Relaxed crystal structures

Bi2Ti2O7 (Fd-3m), relaxed in r2SCAN:
{"group": "Fd-3m", "origin": 2, "cell": {"a": 10.322}, "sites": [["Bi", "16c", 0, 0, 0], ["Ti", "16d", 0.5, 0.5, 0.5], ["O", "8a", 0.125, 0.125, 0.125], ["O", "48f", 0.4264, 0.125, 0.125]]}

Bi16CrTi15O56 (P-1), relaxed in r2SCAN:
{"group": "P-1", "cell": {"a": 10.381, "b": 10.392, "c": 10.4, "alpha": 89.49, "beta": 89.72, "gamma": 89.7}, "sites": [["Bi", "1a", 0, 0, 0], ["Bi", "1e", 0.5, 0.5, 0], ["Bi", "1f", 0.5, 0, 0.5], ["Bi", "1g", 0, 0.5, 0.5], ["Bi", "2i", 0.0103, 0.2851, 0.2291], ["Bi", "2i", 0.2184, 0.7688, 0.4878], ["Bi", "2i", 0.2378, 0.0326, 0.2719], ["Bi", "2i", 0.2483, 0.2326, 0.962], ["Bi", "2i", 0.2844, 0.517, 0.7333], ["Bi", "2i", 0.4625, 0.7529, 0.2305], ["Cr", "1b", 0, 0, 0.5], ["Ti", "1c", 0, 0.5, 0], ["Ti", "1d", 0.5, 0, 0], ["Ti", "1h", 0.5, 0.5, 0.5], ["Ti", "2i", 0.0016, 0.7451, 0.2417], ["Ti", "2i", 0.2416, 0.76, 0.9922], ["Ti", "2i", 0.2451, 0.2571, 0.5094], ["Ti", "2i", 0.2577, 0.9964, 0.7361], ["Ti", "2i", 0.2589, 0.5009, 0.2544], ["Ti", "2i", 0.4913, 0.2479, 0.2415], ["O", "2i", 0.071, 0.3684, 0.8795], ["O", "2i", 0.0723, 0.8795, 0.3731], ["O", "2i", 0.1172, 0.8232, 0.1165], ["O", "2i", 0.1195, 0.3179, 0.6203], ["O", "2i", 0.1196, 0.4401, 0.1308], ["O", "2i", 0.1197, 0.6287, 0.9272], ["O", "2i", 0.1208, 0.1224, 0.4293], ["O", "2i", 0.1226, 0.1389, 0.1107], ["O", "2i", 0.1245, 0.6236, 0.6257], ["O", "2i", 0.1261, 0.633, 0.3246], ["O", "2i", 0.1297, 0.9343, 0.6121], ["O", "2i", 0.1313, 0.1266, 0.8176], ["O", "2i", 0.1744, 0.3795, 0.3725], ["O", "2i", 0.1817, 0.8787, 0.8711], ["O", "2i", 0.3185, 0.6313, 0.1259], ["O", "2i", 0.3206, 0.1224, 0.6145], ["O", "2i", 0.3616, 0.89, 0.376], ["O", "2i", 0.3652, 0.1822, 0.3666], ["O", "2i", 0.3665, 0.3838, 0.564], ["O", "2i", 0.3732, 0.6743, 0.8723], ["O", "2i", 0.3764, 0.0722, 0.8722], ["O", "2i", 0.3765, 0.871, 0.0648], ["O", "2i", 0.378, 0.3832, 0.1775], ["O", "2i", 0.378, 0.5746, 0.3707], ["O", "2i", 0.3826, 0.8789, 0.679], ["O", "2i", 0.3908, 0.374, 0.8626], ["O", "2i", 0.4308, 0.1272, 0.1217], ["O", "2i", 0.4355, 0.6219, 0.6287]]}

Bi16Ti15VO56 (P-1), relaxed in r2SCAN:
{"group": "P-1", "cell": {"a": 10.387, "b": 10.393, "c": 10.403, "alpha": 89.58, "beta": 89.54, "gamma": 89.81}, "sites": [["Bi", "1a", 0, 0, 0], ["Bi", "1e", 0.5, 0.5, 0], ["Bi", "1f", 0.5, 0, 0.5], ["Bi", "1g", 0, 0.5, 0.5], ["Bi", "2i", 0.0414, 0.7646, 0.7537], ["Bi", "2i", 0.2309, 0.0118, 0.2826], ["Bi", "2i", 0.2314, 0.4625, 0.7519], ["Bi", "2i", 0.2537, 0.2647, 0.0417], ["Bi", "2i", 0.2823, 0.724, 0.5042], ["Bi", "2i", 0.4939, 0.7732, 0.2199], ["Ti", "1b", 0, 0, 0.5], ["Ti", "1c", 0, 0.5, 0], ["Ti", "1d", 0.5, 0, 0], ["Ti", "2i", 0.0047, 0.762, 0.242], ["Ti", "2i", 0.2411, 0.5051, 0.2582], ["Ti", "2i", 0.2516, 0.0085, 0.7444], ["Ti", "2i", 0.2543, 0.7407, 0.9985], ["Ti", "2i", 0.2561, 0.2589, 0.4986], ["Ti", "2i", 0.4964, 0.7547, 0.7534], ["V", "1h", 0.5, 0.5, 0.5], ["O", "2i", 0.069, 0.8833, 0.368], ["O", "2i", 0.0699, 0.3754, 0.8742], ["O", "2i", 0.1081, 0.1231, 0.1407], ["O", "2i", 0.1213, 0.6264, 0.3209], ["O", "2i", 0.1215, 0.116, 0.822], ["O", "2i", 0.1224, 0.819, 0.1177], ["O", "2i", 0.1239, 0.9278, 0.6283], ["O", "2i", 0.1269, 0.1233, 0.4352], ["O", "2i", 0.1268, 0.6236, 0.9278], ["O", "2i", 0.1285, 0.4335, 0.1235], ["O", "2i", 0.1296, 0.3174, 0.6322], ["O", "2i", 0.1387, 0.6086, 0.625], ["O", "2i", 0.1783, 0.382, 0.3845], ["O", "2i", 0.1846, 0.8684, 0.8706], ["O", "2i", 0.3223, 0.1246, 0.6254], ["O", "2i", 0.3245, 0.6251, 0.1261], ["O", "2i", 0.3688, 0.3732, 0.1835], ["O", "2i", 0.3695, 0.1755, 0.3767], ["O", "2i", 0.3708, 0.5713, 0.3807], ["O", "2i", 0.3742, 0.3613, 0.8923], ["O", "2i", 0.3746, 0.3829, 0.5674], ["O", "2i", 0.3769, 0.8753, 0.3742], ["O", "2i", 0.3798, 0.8697, 0.0667], ["O", "2i", 0.3797, 0.8743, 0.6758], ["O", "2i", 0.383, 0.0647, 0.8688], ["O", "2i", 0.3833, 0.6773, 0.8782], ["O", "2i", 0.4249, 0.129, 0.1233], ["O", "2i", 0.4377, 0.6316, 0.618]]}

Bi16Ti15MoO56 (P-1), relaxed in r2SCAN:
{"group": "P-1", "cell": {"a": 10.403, "b": 10.407, "c": 10.424, "alpha": 89.73, "beta": 89.67, "gamma": 89.47}, "sites": [["Bi", "1a", 0, 0, 0], ["Bi", "1e", 0.5, 0.5, 0], ["Bi", "1f", 0.5, 0, 0.5], ["Bi", "1g", 0, 0.5, 0.5], ["Bi", "2i", 0.0425, 0.2609, 0.2614], ["Bi", "2i", 0.226, 0.2561, 0.966], ["Bi", "2i", 0.2328, 0.7855, 0.5139], ["Bi", "2i", 0.2628, 0.5371, 0.7508], ["Bi", "2i", 0.2675, 0.9826, 0.2167], ["Bi", "2i", 0.4862, 0.2648, 0.7263], ["Ti", "1b", 0, 0, 0.5], ["Ti", "1c", 0, 0.5, 0], ["Ti", "1d", 0.5, 0, 0], ["Ti", "2i", 0.0086, 0.7414, 0.2611], ["Ti", "2i", 0.241, 0.7497, 0.9936], ["Ti", "2i", 0.2454, 0.2461, 0.5058], ["Ti", "2i", 0.2531, 0.0016, 0.761], ["Ti", "2i", 0.2621, 0.504, 0.2387], ["Ti", "2i", 0.4913, 0.2429, 0.2541], ["Mo", "1h", 0.5, 0.5, 0.5], ["O", "2i", 0.0639, 0.3715, 0.8767], ["O", "2i", 0.0736, 0.8712, 0.3807], ["O", "2i", 0.1099, 0.6401, 0.622], ["O", "2i", 0.1146, 0.3217, 0.6165], ["O", "2i", 0.1216, 0.1308, 0.429], ["O", "2i", 0.1247, 0.1316, 0.8197], ["O", "2i", 0.1248, 0.6251, 0.9315], ["O", "2i", 0.1275, 0.6192, 0.3158], ["O", "2i", 0.1286, 0.4258, 0.1221], ["O", "2i", 0.1289, 0.8256, 0.1279], ["O", "2i", 0.1286, 0.9388, 0.6211], ["O", "2i", 0.1374, 0.1239, 0.111], ["O", "2i", 0.177, 0.8835, 0.8798], ["O", "2i", 0.1849, 0.3733, 0.3704], ["O", "2i", 0.3218, 0.6207, 0.1154], ["O", "2i", 0.3231, 0.13, 0.6272], ["O", "2i", 0.3664, 0.6842, 0.8676], ["O", "2i", 0.3703, 0.0734, 0.8787], ["O", "2i", 0.3704, 0.3727, 0.5784], ["O", "2i", 0.3707, 0.8796, 0.6748], ["O", "2i", 0.3721, 0.8778, 0.0658], ["O", "2i", 0.3728, 0.3911, 0.8646], ["O", "2i", 0.3768, 0.8751, 0.3751], ["O", "2i", 0.382, 0.1833, 0.382], ["O", "2i", 0.3857, 0.377, 0.1797], ["O", "2i", 0.3868, 0.5722, 0.363], ["O", "2i", 0.421, 0.6245, 0.6267], ["O", "2i", 0.4368, 0.1154, 0.1344]]}

Bi16Ti15WO56 (P-1), relaxed in r2SCAN:
{"group": "P-1", "cell": {"a": 10.415, "b": 10.416, "c": 10.432, "alpha": 89.67, "beta": 89.41, "gamma": 89.62}, "sites": [["Bi", "1a", 0, 0, 0], ["Bi", "1e", 0.5, 0.5, 0], ["Bi", "1f", 0.5, 0, 0.5], ["Bi", "1g", 0, 0.5, 0.5], ["Bi", "2i", 0.0134, 0.2316, 0.2811], ["Bi", "2i", 0.2324, 0.281, 0.0147], ["Bi", "2i", 0.2317, 0.7499, 0.4611], ["Bi", "2i", 0.2584, 0.5412, 0.7623], ["Bi", "2i", 0.2722, 0.9916, 0.2186], ["Bi", "2i", 0.4572, 0.2309, 0.7489], ["Ti", "1b", 0, 0, 0.5], ["Ti", "1c", 0, 0.5, 0], ["Ti", "1d", 0.5, 0, 0], ["Ti", "2i", 0.0108, 0.2469, 0.7528], ["Ti", "2i", 0.246, 0.744, 0.0058], ["Ti", "2i", 0.2466, 0.2561, 0.5027], ["Ti", "2i", 0.2466, 0.988, 0.7549], ["Ti", "2i", 0.2576, 0.5027, 0.2493], ["Ti", "2i", 0.4962, 0.2408, 0.259], ["W", "1h", 0.5, 0.5, 0.5], ["O", "2i", 0.0638, 0.3695, 0.8816], ["O", "2i", 0.0739, 0.871, 0.3775], ["O", "2i", 0.1175, 0.1201, 0.8182], ["O", "2i", 0.1193, 0.3217, 0.6235], ["O", "2i", 0.1203, 0.9305, 0.6266], ["O", "2i", 0.1208, 0.1291, 0.4327], ["O", "2i", 0.1235, 0.64, 0.6078], ["O", "2i", 0.1253, 0.4293, 0.1219], ["O", "2i", 0.1259, 0.1232, 0.1245], ["O", "2i", 0.1297, 0.6282, 0.3194], ["O", "2i", 0.1296, 0.8224, 0.1233], ["O", "2i", 0.1325, 0.6197, 0.9271], ["O", "2i", 0.1707, 0.372, 0.3725], ["O", "2i", 0.1811, 0.8774, 0.8774], ["O", "2i", 0.3166, 0.1302, 0.6291], ["O", "2i", 0.3218, 0.6195, 0.117], ["O", "2i", 0.3594, 0.3936, 0.8758], ["O", "2i", 0.3696, 0.3692, 0.1714], ["O", "2i", 0.3699, 0.5628, 0.3755], ["O", "2i", 0.3743, 0.6817, 0.8694], ["O", "2i", 0.3745, 0.8767, 0.0665], ["O", "2i", 0.375, 0.375, 0.5653], ["O", "2i", 0.3761, 0.1792, 0.3805], ["O", "2i", 0.3771, 0.0714, 0.8709], ["O", "2i", 0.379, 0.8827, 0.6786], ["O", "2i", 0.393, 0.8761, 0.3593], ["O", "2i", 0.4274, 0.1181, 0.1292], ["O", "2i", 0.438, 0.622, 0.6299]]}

Bi16Ti15RuO56 (P-1), relaxed in r2SCAN:
{"group": "P-1", "cell": {"a": 10.396, "b": 10.405, "c": 10.409, "alpha": 89.79, "beta": 89.52, "gamma": 89.5}, "sites": [["Bi", "1a", 0, 0, 0], ["Bi", "1e", 0.5, 0.5, 0], ["Bi", "1f", 0.5, 0, 0.5], ["Bi", "1g", 0, 0.5, 0.5], ["Bi", "2i", 0.042, 0.2639, 0.2576], ["Bi", "2i", 0.2276, 0.255, 0.9649], ["Bi", "2i", 0.2325, 0.7848, 0.5138], ["Bi", "2i", 0.2649, 0.5361, 0.7482], ["Bi", "2i", 0.266, 0.982, 0.2169], ["Bi", "2i", 0.4896, 0.2676, 0.7246], ["Ti", "1b", 0, 0, 0.5], ["Ti", "1c", 0, 0.5, 0], ["Ti", "1d", 0.5, 0, 0], ["Ti", "2i", 0.007, 0.7406, 0.2614], ["Ti", "2i", 0.2407, 0.7498, 0.9932], ["Ti", "2i", 0.2453, 0.2441, 0.5035], ["Ti", "2i", 0.2535, 0.0016, 0.7602], ["Ti", "2i", 0.2634, 0.5043, 0.2412], ["Ti", "2i", 0.4908, 0.2429, 0.253], ["Ru", "1h", 0.5, 0.5, 0.5], ["O", "2i", 0.0646, 0.3714, 0.8766], ["O", "2i", 0.0728, 0.8709, 0.3804], ["O", "2i", 0.1096, 0.6388, 0.6234], ["O", "2i", 0.1171, 0.3224, 0.6167], ["O", "2i", 0.1222, 0.1309, 0.4289], ["O", "2i", 0.125, 0.1314, 0.8193], ["O", "2i", 0.1249, 0.6247, 0.9303], ["O", "2i", 0.1261, 0.6188, 0.3165], ["O", "2i", 0.1279, 0.4257, 0.1223], ["O", "2i", 0.1285, 0.825, 0.1276], ["O", "2i", 0.129, 0.9392, 0.6206], ["O", "2i", 0.1379, 0.1239, 0.1104], ["O", "2i", 0.1766, 0.8831, 0.8794], ["O", "2i", 0.1852, 0.3732, 0.3696], ["O", "2i", 0.3217, 0.621, 0.1158], ["O", "2i", 0.3236, 0.1309, 0.6267], ["O", "2i", 0.3664, 0.684, 0.8656], ["O", "2i", 0.3699, 0.0724, 0.8791], ["O", "2i", 0.3709, 0.8789, 0.6744], ["O", "2i", 0.3716, 0.8778, 0.0652], ["O", "2i", 0.3733, 0.3916, 0.8637], ["O", "2i", 0.3751, 0.374, 0.5755], ["O", "2i", 0.3754, 0.8758, 0.3757], ["O", "2i", 0.3816, 0.1826, 0.3814], ["O", "2i", 0.3855, 0.3766, 0.1789], ["O", "2i", 0.3851, 0.5735, 0.3633], ["O", "2i", 0.4232, 0.6239, 0.623], ["O", "2i", 0.4364, 0.1157, 0.1342]]}

Bi16Ti15SiO56 (P-1), relaxed in r2SCAN:
{"group": "P-1", "cell": {"a": 10.345, "b": 10.381, "c": 10.393, "alpha": 89.74, "beta": 89.76, "gamma": 89.73}, "sites": [["Bi", "1a", 0, 0, 0], ["Bi", "1e", 0.5, 0.5, 0], ["Bi", "1f", 0.5, 0, 0.5], ["Bi", "1g", 0, 0.5, 0.5], ["Bi", "2i", 0.041, 0.7512, 0.7632], ["Bi", "2i", 0.2164, 0.9893, 0.2688], ["Bi", "2i", 0.2411, 0.2739, 0.0325], ["Bi", "2i", 0.2679, 0.4679, 0.7234], ["Bi", "2i", 0.2866, 0.7286, 0.5085], ["Bi", "2i", 0.4958, 0.2165, 0.7764], ["Ti", "1b", 0, 0, 0.5], ["Ti", "1c", 0, 0.5, 0], ["Ti", "1d", 0.5, 0, 0], ["Ti", "2i", 0.0067, 0.2506, 0.7581], ["Ti", "2i", 0.2447, 0.0011, 0.744], ["Ti", "2i", 0.2472, 0.5041, 0.2658], ["Ti", "2i", 0.2562, 0.2467, 0.4905], ["Ti", "2i", 0.2556, 0.7392, 0.0049], ["Ti", "2i", 0.4975, 0.2446, 0.2389], ["Si", "1h", 0.5, 0.5, 0.5], ["O", "2i", 0.0645, 0.8793, 0.3698], ["O", "2i", 0.0711, 0.3702, 0.8809], ["O", "2i", 0.1069, 0.1286, 0.1374], ["O", "2i", 0.1205, 0.6231, 0.3207], ["O", "2i", 0.1233, 0.1168, 0.8214], ["O", "2i", 0.1235, 0.6289, 0.9334], ["O", "2i", 0.1229, 0.9244, 0.6283], ["O", "2i", 0.1252, 0.4323, 0.1265], ["O", "2i", 0.1255, 0.8252, 0.1256], ["O", "2i", 0.1322, 0.1176, 0.4351], ["O", "2i", 0.1355, 0.3191, 0.633], ["O", "2i", 0.1426, 0.6102, 0.6212], ["O", "2i", 0.1774, 0.378, 0.3839], ["O", "2i", 0.1833, 0.8687, 0.8724], ["O", "2i", 0.3216, 0.6244, 0.1293], ["O", "2i", 0.3257, 0.1205, 0.6255], ["O", "2i", 0.3675, 0.3741, 0.1806], ["O", "2i", 0.3753, 0.8632, 0.6729], ["O", "2i", 0.3745, 0.8791, 0.3719], ["O", "2i", 0.3761, 0.3616, 0.8891], ["O", "2i", 0.377, 0.1808, 0.3769], ["O", "2i", 0.3779, 0.5601, 0.388], ["O", "2i", 0.3795, 0.8718, 0.07], ["O", "2i", 0.3818, 0.0595, 0.8675], ["O", "2i", 0.3822, 0.6747, 0.8795], ["O", "2i", 0.3835, 0.3811, 0.5638], ["O", "2i", 0.4296, 0.1309, 0.1212], ["O", "2i", 0.4371, 0.613, 0.6159]]}

Bi16MnTi15O56 (P-1), relaxed in r2SCAN:
{"group": "P-1", "cell": {"a": 10.376, "b": 10.39, "c": 10.399, "alpha": 89.59, "beta": 89.68, "gamma": 89.66}, "sites": [["Bi", "1a", 0, 0, 0], ["Bi", "1e", 0.5, 0.5, 0], ["Bi", "1f", 0.5, 0, 0.5], ["Bi", "1g", 0, 0.5, 0.5], ["Bi", "2i", 0.0085, 0.2846, 0.2274], ["Bi", "2i", 0.2173, 0.769, 0.4896], ["Bi", "2i", 0.2366, 0.0328, 0.2735], ["Bi", "2i", 0.2537, 0.2288, 0.9644], ["Bi", "2i", 0.2842, 0.515, 0.7333], ["Bi", "2i", 0.4608, 0.7512, 0.233], ["Mn", "1b", 0, 0, 0.5], ["Ti", "1c", 0, 0.5, 0], ["Ti", "1d", 0.5, 0, 0], ["Ti", "1h", 0.5, 0.5, 0.5], ["Ti", "2i", 0.0013, 0.256, 0.7602], ["Ti", "2i", 0.2422, 0.7605, 0.9937], ["Ti", "2i", 0.2456, 0.2557, 0.5099], ["Ti", "2i", 0.2562, 0.9959, 0.7353], ["Ti", "2i", 0.2571, 0.5005, 0.2552], ["Ti", "2i", 0.4919, 0.2489, 0.2414], ["O", "2i", 0.0695, 0.8825, 0.3769], ["O", "2i", 0.071, 0.369, 0.8791], ["O", "2i", 0.1169, 0.8239, 0.1183], ["O", "2i", 0.1191, 0.4407, 0.1315], ["O", "2i", 0.1199, 0.6286, 0.9285], ["O", "2i", 0.1207, 0.1235, 0.4298], ["O", "2i", 0.1209, 0.3179, 0.6214], ["O", "2i", 0.1234, 0.1382, 0.1108], ["O", "2i", 0.1251, 0.6219, 0.6267], ["O", "2i", 0.1254, 0.635, 0.3256], ["O", "2i", 0.1292, 0.9336, 0.6138], ["O", "2i", 0.1323, 0.1266, 0.818], ["O", "2i", 0.1745, 0.3803, 0.3734], ["O", "2i", 0.1808, 0.8782, 0.8718], ["O", "2i", 0.3177, 0.6316, 0.1267], ["O", "2i", 0.3224, 0.1228, 0.6157], ["O", "2i", 0.3599, 0.8899, 0.3776], ["O", "2i", 0.3653, 0.1821, 0.3667], ["O", "2i", 0.3672, 0.3836, 0.5645], ["O", "2i", 0.3736, 0.6743, 0.8732], ["O", "2i", 0.3762, 0.0704, 0.873], ["O", "2i", 0.3764, 0.8711, 0.0655], ["O", "2i", 0.3775, 0.3835, 0.178], ["O", "2i", 0.3775, 0.5753, 0.3712], ["O", "2i", 0.3822, 0.8781, 0.6797], ["O", "2i", 0.3918, 0.3728, 0.8629], ["O", "2i", 0.4295, 0.1287, 0.1203], ["O", "2i", 0.4354, 0.6214, 0.6294]]}

Bi16ZrTi15O56 (P-1), relaxed in r2SCAN:
{"group": "P-1", "cell": {"a": 10.412, "b": 10.424, "c": 10.449, "alpha": 89.44, "beta": 89.48, "gamma": 89.46}, "sites": [["Bi", "1a", 0, 0, 0], ["Bi", "1e", 0.5, 0.5, 0], ["Bi", "1f", 0.5, 0, 0.5], ["Bi", "1g", 0, 0.5, 0.5], ["Bi", "2i", 0.0185, 0.239, 0.2739], ["Bi", "2i", 0.2307, 0.5142, 0.7819], ["Bi", "2i", 0.2401, 0.9568, 0.2409], ["Bi", "2i", 0.266, 0.7138, 0.4838], ["Bi", "2i", 0.2752, 0.2425, 0.0341], ["Bi", "2i", 0.4572, 0.2372, 0.7408], ["Zr", "1b", 0, 0, 0.5], ["Ti", "1c", 0, 0.5, 0], ["Ti", "1d", 0.5, 0, 0], ["Ti", "1h", 0.5, 0.5, 0.5], ["Ti", "2i", 0.0075, 0.2562, 0.747], ["Ti", "2i", 0.2372, 0.9945, 0.7605], ["Ti", "2i", 0.2473, 0.4984, 0.2386], ["Ti", "2i", 0.256, 0.2568, 0.4971], ["Ti", "2i", 0.2594, 0.7479, 0.0021], ["Ti", "2i", 0.4927, 0.7584, 0.7367], ["O", "2i", 0.0634, 0.3854, 0.8663], ["O", "2i", 0.0826, 0.8686, 0.3693], ["O", "2i", 0.114, 0.1232, 0.8204], ["O", "2i", 0.1185, 0.319, 0.62], ["O", "2i", 0.119, 0.9235, 0.6416], ["O", "2i", 0.1215, 0.6249, 0.6256], ["O", "2i", 0.1271, 0.1074, 0.1358], ["O", "2i", 0.1285, 0.6217, 0.9332], ["O", "2i", 0.1287, 0.4258, 0.1226], ["O", "2i", 0.1297, 0.1313, 0.4245], ["O", "2i", 0.1297, 0.6182, 0.3245], ["O", "2i", 0.133, 0.8128, 0.1289], ["O", "2i", 0.1771, 0.3706, 0.3736], ["O", "2i", 0.1812, 0.8807, 0.8876], ["O", "2i", 0.3141, 0.1284, 0.6312], ["O", "2i", 0.323, 0.6151, 0.119], ["O", "2i", 0.3632, 0.3762, 0.8891], ["O", "2i", 0.3714, 0.6746, 0.8713], ["O", "2i", 0.3723, 0.0758, 0.8793], ["O", "2i", 0.3717, 0.5606, 0.3784], ["O", "2i", 0.375, 0.3671, 0.1804], ["O", "2i", 0.3754, 0.8736, 0.0699], ["O", "2i", 0.3763, 0.8839, 0.6854], ["O", "2i", 0.3776, 0.3708, 0.572], ["O", "2i", 0.3855, 0.1801, 0.3862], ["O", "2i", 0.3904, 0.8605, 0.3779], ["O", "2i", 0.4271, 0.6298, 0.6182], ["O", "2i", 0.435, 0.1268, 0.1242]]}

Bi16Ti15SnO56 (P-1), relaxed in r2SCAN:
{"group": "P-1", "cell": {"a": 10.408, "b": 10.418, "c": 10.433, "alpha": 89.55, "beta": 89.51, "gamma": 89.51}, "sites": [["Bi", "1a", 0, 0, 0], ["Bi", "1e", 0.5, 0.5, 0], ["Bi", "1f", 0.5, 0, 0.5], ["Bi", "1g", 0, 0.5, 0.5], ["Bi", "2i", 0.0423, 0.2633, 0.2584], ["Bi", "2i", 0.2269, 0.2549, 0.9641], ["Bi", "2i", 0.2328, 0.7857, 0.5149], ["Bi", "2i", 0.2617, 0.5401, 0.755], ["Bi", "2i", 0.2683, 0.9847, 0.2174], ["Bi", "2i", 0.487, 0.2654, 0.7251], ["Ti", "1b", 0, 0, 0.5], ["Ti", "1c", 0, 0.5, 0], ["Ti", "1d", 0.5, 0, 0], ["Ti", "2i", 0.0071, 0.7411, 0.2624], ["Ti", "2i", 0.2404, 0.7516, 0.9959], ["Ti", "2i", 0.2443, 0.2431, 0.503], ["Ti", "2i", 0.2535, 0.0015, 0.7604], ["Ti", "2i", 0.2618, 0.5042, 0.2391], ["Ti", "2i", 0.4919, 0.244, 0.2532], ["Sn", "1h", 0.5, 0.5, 0.5], ["O", "2i", 0.0651, 0.3723, 0.8763], ["O", "2i", 0.0725, 0.8706, 0.3813], ["O", "2i", 0.1093, 0.6393, 0.6228], ["O", "2i", 0.1157, 0.3208, 0.615], ["O", "2i", 0.1224, 0.1299, 0.4282], ["O", "2i", 0.1244, 0.6173, 0.3155], ["O", "2i", 0.1245, 0.626, 0.931], ["O", "2i", 0.1252, 0.1322, 0.8194], ["O", "2i", 0.1275, 0.4258, 0.1221], ["O", "2i", 0.1285, 0.8256, 0.1283], ["O", "2i", 0.1285, 0.9395, 0.6214], ["O", "2i", 0.1375, 0.1243, 0.1101], ["O", "2i", 0.177, 0.8841, 0.8803], ["O", "2i", 0.1856, 0.3721, 0.369], ["O", "2i", 0.3202, 0.6204, 0.1148], ["O", "2i", 0.3231, 0.1303, 0.6261], ["O", "2i", 0.3668, 0.6855, 0.8695], ["O", "2i", 0.3702, 0.0736, 0.8785], ["O", "2i", 0.3707, 0.8811, 0.6751], ["O", "2i", 0.372, 0.3717, 0.5759], ["O", "2i", 0.3716, 0.8781, 0.0664], ["O", "2i", 0.3743, 0.3921, 0.8633], ["O", "2i", 0.3767, 0.8759, 0.3751], ["O", "2i", 0.3814, 0.1821, 0.3803], ["O", "2i", 0.3816, 0.5761, 0.3614], ["O", "2i", 0.3852, 0.3767, 0.1792], ["O", "2i", 0.4187, 0.6296, 0.6289], ["O", "2i", 0.4369, 0.115, 0.1338]]}
